Relaxed structures: Fm-3m InTe(110) on P21/c Ba2TiO4(10-1)

3 cells of InTe(110) on 1 of Ba2TiO4(10-1), with [1-1-2] along [010]; the film is strained by +0.8% and −2.2% in the plane and +1.0% along its normal. The learned potential PET-MAD placed the film on the substrate, for up to three pairs of terminations. DFT then relaxed up to 6 Å on each side of the interface, with the rest of the substrate held and the rest of the film rigid, and the same atoms of each slab alone.

The interface (24 Ba, 18 In, 48 O, 18 Te and 12 Ti atoms), relaxed in r2SCAN+rVV10:
120
Lattice="7.6536 0 0 0 10.497 0 0 0 44.8" pbc="T T F"
O 0.936 0.413 7.093
O 4.827 2.398 7.21
Ba 2.191 2.599 7.572
O 3.703 9.778 7.814
Ba 6.048 0.283 8.038
O 5.271 5.269 8.219
Ti 5.717 3.523 8.295
O 7.555 3.457 8.251
Ti 1.97 10.087 8.307
Ba 3.798 7.308 8.506
Ba 0.019 6.218 8.742
O 1.312 8.497 8.88
O 1.928 0.828 9.674
O 2.398 5.77 9.935
O 5.297 2.916 9.963
O 5.892 7.609 10
O 6.219 10.436 10.847
Ba 0.02 2.288 11.135
O 7.563 5.057 11.16
Ba 4.984 5.149 11.307
Ti 5.535 8.811 11.314
Ba 3.81 1.307 11.517
Ti 1.672 5.25 11.504
Ba 1.205 8.904 11.504
O 3.757 8.923 11.519
O 2.439 3.667 11.95
O 2.032 6.476 12.801
O 1.341 0.73 12.934
O 6.312 8.313 12.899
O 5.622 2.567 13.032
O 5.209 5.358 13.973
O 3.91 0.063 14.23
Ba 6.448 0.152 14.336
Ba 3.83 7.769 14.292
Ti 5.966 3.741 14.377
Ti 2.139 0.236 14.499
Ba 2.622 3.825 14.539
O 0.083 3.913 14.645
Ba 0.004 6.705 14.583
O 1.383 9.116 14.902
O 1.795 1.409 15.843
O 5.168 3.247 15.941
O 2.486 6.16 15.976
O 5.859 7.997 16.075
O 6.271 0.291 17.016
Ba 7.65 2.702 17.335
O 7.57 5.494 17.273
Ba 5.032 5.582 17.379
Ti 5.514 9.171 17.419
Ti 1.687 5.666 17.541
Ba 3.823 1.638 17.625
Ba 1.205 9.255 17.581
O 3.744 9.344 17.687
O 2.444 4.049 17.945
O 2.032 6.84 18.886
O 1.341 1.093 19.019
O 6.312 8.677 18.984
O 5.622 2.931 19.117
O 5.263 5.734 19.977
O 3.866 0.532 20.298
Ba 6.424 0.492 20.39
Ba 3.838 8.126 20.355
Ti 5.931 4.126 20.459
Ti 2.097 0.549 20.595
Ba 0.011 7.086 20.591
Ba 2.613 4.135 20.656
O 0.025 4.331 20.856
O 1.369 9.395 20.895
O 1.599 1.652 21.964
O 5.142 3.632 22.039
O 3.059 6.332 22.099
O 5.837 8.539 22.059
O 6.15 0.698 23.103
O 3.493 9.92 23.235
Ba 7.453 2.987 23.264
O 0.482 6.728 23.3
Ti 5.25 9.642 23.369
O 2.036 4.131 23.505
Ba 3.663 2.082 23.613
Ti 2.107 5.924 23.555
Ba 5.517 6.325 23.673
Ba 1.017 9.327 23.659
O 5.873 8.742 24.854
O 3.226 6.422 24.951
In 0.552 1.839 26.532
Te 5.436 3.751 26.461
Te 3.153 0.02 26.699
In 3.03 5.495 26.835
Te 0.443 7.138 26.838
In 5.61 8.906 26.923
Te 6.952 0.257 28.707
In 4.302 1.925 28.703
Te 1.677 3.58 28.68
In 6.856 5.357 28.771
Te 4.317 7.131 28.831
In 1.769 8.909 28.811
Te 5.625 3.659 30.945
Te 3.074 0.173 30.962
Te 0.51 7.152 30.971
In 0.556 1.941 31.149
In 3.084 5.431 31.162
In 5.644 8.938 31.165
Te 6.935 0.175 33.24
In 4.382 1.92 33.157
Te 1.832 3.674 33.24
In 6.933 5.42 33.157
Te 4.384 7.173 33.24
In 1.831 8.919 33.157
Te 3.113 0.17 35.302
Te 5.664 3.669 35.302
Te 0.562 7.168 35.302
In 0.571 1.924 35.643
In 3.122 5.423 35.643
In 5.673 8.922 35.643
In 4.389 1.915 37.468
In 6.941 5.414 37.468
In 1.838 8.913 37.468
Te 6.946 0.175 37.693
Te 1.844 3.674 37.693
Te 4.395 7.173 37.693

The slab of P21/c Ba2TiO4(10-1) alone (24 Ba, 48 O and 12 Ti atoms), relaxed in r2SCAN+rVV10:
84
Lattice="7.6536 0 0 0 10.497 0 0 0 30.72" pbc="T T F"
O 0.936 0.413 6.501
O 4.827 2.398 6.618
Ba 2.191 2.599 6.979
O 3.703 9.778 7.222
Ba 6.048 0.283 7.445
O 5.271 5.269 7.627
Ti 5.717 3.523 7.703
O 7.555 3.457 7.659
Ti 1.97 10.087 7.715
Ba 3.798 7.308 7.913
Ba 0.019 6.218 8.149
O 1.312 8.497 8.288
O 1.928 0.828 9.082
O 2.398 5.77 9.342
O 5.297 2.916 9.371
O 5.892 7.609 9.408
O 6.219 10.436 10.254
Ba 0.02 2.288 10.543
O 7.563 5.057 10.568
Ba 4.984 5.149 10.715
Ti 5.535 8.811 10.722
Ba 3.81 1.307 10.925
Ti 1.672 5.25 10.911
Ba 1.205 8.904 10.912
O 3.757 8.923 10.927
O 2.439 3.667 11.358
O 2.032 6.476 12.208
O 1.341 0.73 12.342
O 6.312 8.313 12.307
O 5.622 2.567 12.44
O 5.209 5.358 13.381
O 3.91 0.063 13.638
Ba 6.448 0.152 13.744
Ba 3.83 7.769 13.7
Ti 5.966 3.741 13.784
Ti 2.139 0.236 13.906
Ba 2.622 3.825 13.947
Ba 0.004 6.705 13.991
O 0.083 3.913 14.053
O 1.383 9.116 14.31
O 1.795 1.409 15.251
O 5.168 3.247 15.349
O 2.486 6.16 15.384
O 5.859 7.997 15.482
O 6.271 0.291 16.423
Ba 7.65 2.702 16.742
O 7.57 5.494 16.68
Ba 5.032 5.582 16.787
Ti 5.514 9.171 16.827
Ti 1.687 5.666 16.949
Ba 3.823 1.638 17.033
Ba 1.205 9.255 16.989
O 3.744 9.344 17.095
O 2.444 4.049 17.352
O 2.032 6.84 18.293
O 1.341 1.093 18.426
O 6.312 8.677 18.391
O 5.622 2.931 18.525
O 5.194 5.743 19.382
O 3.885 0.492 19.835
Ba 6.444 0.508 19.805
Ti 5.973 4.159 19.824
Ba 3.843 8.114 19.805
Ti 2.104 0.6 20.014
Ba 2.664 4.307 20.021
O 0.082 4.356 20.167
Ba 7.636 7.125 20.172
O 1.428 9.466 20.47
O 1.743 1.81 21.321
O 5.26 3.638 21.396
O 2.346 6.533 21.401
O 5.752 8.57 21.631
O 6.347 0.906 22.424
Ba 7.634 3.195 22.594
Ba 3.853 2.065 22.764
Ti 5.704 9.806 22.997
O 2.397 4.132 23.087
O 0.102 5.921 23.111
Ti 1.938 5.875 23.059
Ba 1.61 9.084 23.251
O 3.967 10.083 23.484
Ba 5.449 6.81 23.728
O 2.829 6.98 24.166
O 6.74 8.991 24.216

The strained slab of Fm-3m InTe(110) alone (18 In and 18 Te atoms), relaxed in r2SCAN+rVV10:
36
Lattice="7.6536 0 0 0 10.497 0 0 0 25.6" pbc="T T F"
In 0.571 1.982 7.205
In 2.99 5.383 7.204
Te 3.319 0.052 7.3
Te 0.241 7.311 7.3
Te 5.606 3.682 7.423
In 5.607 8.931 7.909
In 1.78 8.93 9.317
In 4.336 1.954 9.392
In 6.877 5.41 9.392
Te 7.01 0.283 9.601
Te 1.779 3.684 9.551
Te 4.202 7.083 9.6
Te 3.073 0.175 11.665
Te 5.604 3.684 11.713
Te 0.482 7.192 11.665
In 0.549 1.964 11.861
In 3.011 5.408 11.861
In 5.606 8.934 11.852
In 4.326 1.935 13.871
In 6.877 5.434 13.871
In 1.775 8.933 13.871
Te 6.879 0.189 13.955
Te 1.777 3.688 13.955
Te 4.328 7.187 13.955
Te 3.058 0.184 16.016
Te 5.609 3.683 16.016
Te 0.506 7.182 16.016
In 0.515 1.939 16.357
In 3.067 5.438 16.357
In 5.618 8.937 16.357
In 4.334 1.93 18.182
In 6.885 5.429 18.182
In 1.783 8.928 18.182
Te 6.891 0.19 18.407
Te 1.788 3.689 18.407
Te 4.339 7.188 18.407
